Relaxed crystal structures

P2Te4O13 (P21/c), relaxed in r2SCAN+D4:
{"group": "P2_1/c", "cell": {"a": 11.225, "b": 4.656, "c": 22.464, "beta": 117.02}, "sites": [["P", "4e", 0.1368, 0.2449, 0.4427], ["P", "4e", 0.3024, 0.2202, 0.1775], ["Te", "4e", 0.0097, 0.6877, 0.8108], ["Te", "4e", 0.1829, 0.7351, 0.5603], ["Te", "4e", 0.3483, 0.6977, 0.9246], ["Te", "4e", 0.4781, 0.195, 0.8492], ["O", "4e", 0.0121, 0.068, 0.3982], ["O", "4e", 0.0403, 0.67, 0.2345], ["O", "4e", 0.1066, 0.1288, 0.9986], ["O", "4e", 0.1654, 0.0181, 0.9045], ["O", "4e", 0.1826, 0.0159, 0.1293], ["O", "4e", 0.1941, 0.5611, 0.8469], ["O", "4e", 0.2582, 0.0418, 0.4788], ["O", "4e", 0.27, 0.1861, 0.7322], ["O", "4e", 0.3067, 0.0239, 0.6337], ["O", "4e", 0.3508, 0.5934, 0.5721], ["O", "4e", 0.4043, 0.6574, 0.3558], ["O", "4e", 0.4342, 0.0565, 0.2025], ["O", "4e", 0.4344, 0.1567, 0.424]]}

V2Te4O13 (P21/c), relaxed in r2SCAN+D4:
{"group": "P2_1/c", "cell": {"a": 11.283, "b": 4.831, "c": 23.645, "beta": 119.1}, "sites": [["V", "4e", 0.1412, 0.2438, 0.4378], ["V", "4e", 0.301, 0.2351, 0.175], ["Te", "4e", 0.0105, 0.6917, 0.8078], ["Te", "4e", 0.1812, 0.7143, 0.558], ["Te", "4e", 0.3522, 0.6983, 0.9209], ["Te", "4e", 0.4763, 0.193, 0.8507], ["O", "4e", 0.005, 0.0538, 0.3865], ["O", "4e", 0.0495, 0.6422, 0.2405], ["O", "4e", 0.1075, 0.1262, 0.9969], ["O", "4e", 0.1745, -0.0069, 0.8995], ["O", "4e", 0.1652, 0.0168, 0.1191], ["O", "4e", 0.194, 0.545, 0.8464], ["O", "4e", 0.2777, 0.0264, 0.475], ["O", "4e", 0.2687, 0.1906, 0.7336], ["O", "4e", 0.3042, -0.0298, 0.6315], ["O", "4e", 0.3525, 0.5644, 0.5741], ["O", "4e", 0.3913, 0.6395, 0.3519], ["O", "4e", 0.4479, 0.063, 0.2041], ["O", "4e", 0.4397, 0.1447, 0.4194]]}

Nb2TeO7 (P21/c), relaxed in r2SCAN+D4:
{"group": "P2_1/c", "cell": {"a": 18.474, "b": 4.869, "c": 5.625, "beta": 92.37}, "sites": [["Nb", "4e", 0.0734, -0.008, 0.8235], ["Nb", "4e", 0.2565, -0.0031, 0.0543], ["Te", "4e", 0.4059, -0.0032, 0.7317], ["O", "4e", 0.0297, 0.8187, 0.1568], ["O", "4e", 0.0936, 0.3023, 0.0693], ["O", "4e", 0.167, 0.8496, 0.9162], ["O", "4e", 0.2323, 0.3165, 0.8121], ["O", "4e", 0.3068, 0.8314, 0.7083], ["O", "4e", 0.3514, 0.1686, 0.0265], ["O", "4e", 0.4321, 0.6765, 0.9306]]}

Nb2Te4O13 (P21/c), relaxed in r2SCAN+D4:
{"group": "P2_1/c", "cell": {"a": 11.409, "b": 4.948, "c": 24.499, "beta": 122.04}, "sites": [["Nb", "4e", 0.136, 0.2362, 0.4353], ["Nb", "4e", 0.3564, 0.2957, 0.2], ["Te", "4e", -0.0113, 0.6527, 0.8031], ["Te", "4e", 0.2001, 0.6817, 0.5685], ["Te", "4e", 0.3433, 0.705, 0.9285], ["Te", "4e", 0.4528, 0.19, 0.8626], ["O", "4e", -0.0265, 0.0679, 0.3742], ["O", "4e", 0.0544, 0.6654, 0.2444], ["O", "4e", 0.1054, 0.123, 0.9962], ["O", "4e", 0.1868, -0.0257, 0.9038], ["O", "4e", 0.2071, 0.0609, 0.1278], ["O", "4e", 0.1847, 0.5096, 0.8586], ["O", "4e", 0.2764, -0.0119, 0.4827], ["O", "4e", 0.258, 0.1929, 0.7379], ["O", "4e", 0.3344, -0.0627, 0.6391], ["O", "4e", 0.3653, 0.5419, 0.5738], ["O", "4e", 0.3706, 0.6475, 0.3561], ["O", "4e", 0.4915, 0.0212, 0.226], ["O", "4e", 0.4327, 0.165, 0.4294]]}

Ti2O3(TeO3) (P21), relaxed in r2SCAN+D4:
{"group": "P2_1", "cell": {"a": 8.091, "b": 4.751, "c": 5.667, "beta": 91.32}, "sites": [["Ti", "2a", 0.1356, 0, 0.3904], ["Ti", "2a", 0.1566, 0.4778, 0.9409], ["Te", "2a", 0.4429, -0.0047, 0.7384], ["O", "2a", 0.2371, 0.2732, 0.1816], ["O", "2a", 0.2351, 0.1888, 0.6923], ["O", "2a", 0.057, 0.6845, 0.6043], ["O", "2a", 0.0613, 0.789, 0.1204], ["O", "2a", 0.3493, 0.673, 0.8906], ["O", "2a", 0.3908, 0.8503, 0.4359]]}

Ta2O4(TeO3) (C2), relaxed in r2SCAN+D4:
{"group": "C2", "cell": {"a": 18.718, "b": 4.998, "c": 5.662, "beta": 94.32}, "sites": [["Ta", "4c", 0.094, 0, 0.0821], ["Ta", "4c", 0.0937, 0.4978, 0.5657], ["Te", "4c", 0.228, 0.0144, 0.7519], ["O", "2a", 0, 0.8648, 0], ["O", "2b", 0, 0.6433, 0.5], ["O", "4c", 0.0767, 0.2995, 0.8335], ["O", "4c", 0.0748, 0.222, 0.3281], ["O", "4c", 0.1369, 0.8125, 0.7608], ["O", "4c", 0.1321, 0.7197, 0.2824], ["O", "4c", 0.2021, 0.1215, 0.0551], ["O", "4c", 0.195, 0.329, 0.5951]]}

Nb2TeO7 (C2), relaxed in r2SCAN+D4:
{"group": "C2", "cell": {"a": 18.526, "b": 5.024, "c": 5.741, "beta": 93.57}, "sites": [["Nb", "4c", 0.0944, -0.0004, 0.0996], ["Nb", "4c", 0.0931, 0.5, 0.5828], ["Te", "4c", 0.2284, 0.0191, 0.753], ["O", "2a", 0, 0.8732, 0], ["O", "2b", 0, 0.6481, 0.5], ["O", "4c", 0.0744, 0.3106, 0.8366], ["O", "4c", 0.0755, 0.226, 0.3354], ["O", "4c", 0.1368, 0.8199, 0.7581], ["O", "4c", 0.133, 0.7238, 0.2791], ["O", "4c", 0.2011, 0.131, 0.0505], ["O", "4c", 0.1956, 0.332, 0.5969]]}

Nb2TeO7 (P212121), relaxed in r2SCAN+D4:
{"group": "P2_12_12_1", "cell": {"a": 18.665, "b": 5.014, "c": 5.748}, "sites": [["Nb", "4a", 0.347, 0.2467, 0.3845], ["Nb", "4a", 0.342, 0.7457, 0.8665], ["Te", "4a", 0.4765, 0.2617, 0.005], ["O", "4a", 0.2534, 0.115, 0.3245], ["O", "4a", 0.3256, 0.5519, 0.1237], ["O", "4a", 0.3265, 0.4842, 0.6163], ["O", "4a", 0.3859, 0.063, 0.0402], ["O", "4a", 0.3843, 0.9788, 0.5689], ["O", "4a", 0.4532, 0.3744, 0.3104], ["O", "4a", 0.4438, 0.5761, 0.8607]]}

Nb4Te2O13(TeO3) (P21), relaxed in r2SCAN+D4:
{"group": "P2_1", "cell": {"a": 22.363, "b": 4.987, "c": 5.746, "beta": 97.38}, "sites": [["Nb", "2a", 0.1303, 0.2364, 0.1966], ["Nb", "2a", 0.132, 0.7358, 0.68], ["Nb", "2a", 0.2903, 0.7467, 0.7704], ["Nb", "2a", 0.2902, 0.2531, 0.2525], ["Te", "2a", 0.0193, 0.2535, 0.7669], ["Te", "2a", 0.4031, 0.7472, 0.4528], ["Te", "2a", 0.4404, 0.2572, 0.9288], ["O", "2a", 0.2085, 0.1062, 0.1786], ["O", "2a", 0.1468, 0.5442, 0.946], ["O", "2a", 0.1468, 0.4755, 0.4392], ["O", "2a", 0.0957, 0.0556, 0.8378], ["O", "2a", 0.0975, 0.9696, 0.3652], ["O", "2a", 0.0393, 0.3685, 0.0805], ["O", "2a", 0.0473, 0.5693, 0.6339], ["O", "2a", 0.2128, 0.8846, 0.681], ["O", "2a", 0.274, 0.4457, 0.5026], ["O", "2a", 0.273, 0.4995, 0.9871], ["O", "2a", 0.3272, 0.9343, 0.4572], ["O", "2a", 0.3241, 0.003, 0.9802], ["O", "2a", 0.3841, 0.6042, 0.7426], ["O", "2a", 0.3712, 0.4323, 0.2842], ["O", "2a", 0.4478, 0.0895, 0.6467], ["O", "2a", 0.4944, 0.9944, 0.1171]]}

Bi2TeO6 (Cmce), relaxed in r2SCAN+D4:
{"group": "Cmce", "cell": {"a": 5.372, "b": 16.551, "c": 5.377}, "sites": [["Bi", "8f", 0, 0.1726, 0.5118], ["Te", "4a", 0, 0, 0], ["O", "8e", 0.25, 0.0275, 0.25], ["O", "8e", 0.25, 0.2514, 0.25], ["O", "8f", 0, 0.1101, 0.9241]]}

Bi2TeO6 (P21/c), relaxed in r2SCAN+D4:
{"group": "P2_1/c", "cell": {"a": 8.696, "b": 5.331, "c": 5.324, "beta": 107.2}, "sites": [["Bi", "4e", 0.3445, 0.5111, 0.1775], ["Te", "2a", 0, 0, 0], ["O", "4e", 0.0383, 0.1926, 0.3249], ["O", "4e", 0.502, 0.2495, 0.5008], ["O", "4e", 0.2226, 0.9429, 0.0979]]}
